Relaxed crystal structures

Ge5O(AsO4)6 (R-3), relaxed in r2SCAN:
{"group": "R-3", "cell": {"a": 8.215, "c": 26.041}, "sites": [["Ge", "3a", 0, 0, 0], ["Ge", "6c", 0, 0, 0.1772], ["Ge", "6c", 0, 0, 0.434], ["As", "18f", 0.2862, 0.2612, 0.0923], ["O", "3b", 0, 0, 0.5], ["O", "18f", 0.1145, 0.2188, 0.1351], ["O", "18f", 0.2203, 0.1306, 0.0391], ["O", "18f", 0.375, 0.4934, 0.0746], ["O", "18f", 0.4558, 0.2271, 0.1148]]}

GeAs2O7 (P21), relaxed in r2SCAN:
{"group": "P2_1", "cell": {"a": 4.85, "b": 7.868, "c": 7.155, "beta": 105.45}, "sites": [["Ge", "2a", 0.2201, 0.252, 0.2327], ["As", "2a", 0.7766, 0.4863, 0.3998], ["As", "2a", 0.6055, 0.0766, 0.9975], ["O", "2a", 0.5776, 0.3132, 0.4098], ["O", "2a", 0.074, 0.4428, 0.3312], ["O", "2a", 0.8635, 0.221, 0.0505], ["O", "2a", 0.3906, 0.0655, 0.146], ["O", "2a", 0.2985, 0.3754, 0.0262], ["O", "2a", 0.1059, 0.0975, 0.3962], ["O", "2a", 0.5859, 0.6373, 0.2371]]}

GeAs2O7 (P-1), relaxed in r2SCAN:
{"group": "P-1", "cell": {"a": 4.836, "b": 7.018, "c": 7.934, "alpha": 90.83, "beta": 92.68, "gamma": 104.24}, "sites": [["Ge", "1a", 0, 0, 0], ["Ge", "1h", 0.5, 0.5, 0.5], ["As", "2i", 0.0265, 0.6344, 0.2589], ["As", "2i", 0.3988, 0.7643, 0.8084], ["O", "2i", 0.1429, 0.8382, 0.1499], ["O", "2i", 0.1501, 0.3383, 0.5699], ["O", "2i", 0.1953, 0.5398, 0.8788], ["O", "2i", 0.2094, 0.9329, 0.8219], ["O", "2i", 0.3109, 0.2091, 0.0621], ["O", "2i", 0.3201, 0.5531, 0.2994], ["O", "2i", 0.442, 0.7311, 0.6022]]}

GeAs2O7 (Pa-3), relaxed in r2SCAN:
{"group": "Pa-3", "cell": {"a": 8.058}, "sites": [["Ge", "4a", 0, 0, 0], ["As", "8c", 0.3741, 0.3741, 0.3741], ["O", "4b", 0.5, 0.5, 0.5], ["O", "24d", 0.0645, 0.6774, 0.3668]]}

GeAs2O7 (P21/c), relaxed in r2SCAN:
{"group": "P2_1/c", "cell": {"a": 7.728, "b": 9.735, "c": 8.409, "beta": 107.74}, "sites": [["Ge", "4e", 0.2389, 0.6031, 0.7634], ["As", "4e", 0.4343, 0.6316, 0.187], ["As", "4e", 0.1271, 0.5893, 0.3306], ["O", "4e", 0.0914, 0.7409, 0.2321], ["O", "4e", 0.3337, 0.5304, 0.3069], ["O", "4e", 0.6409, 0.568, 0.2135], ["O", "4e", 0.1585, 0.5753, 0.5327], ["O", "4e", 0.9632, 0.4902, 0.2137], ["O", "4e", 0.2955, 0.6299, 0.9933], ["O", "4e", 0.4484, 0.7944, 0.2605]]}
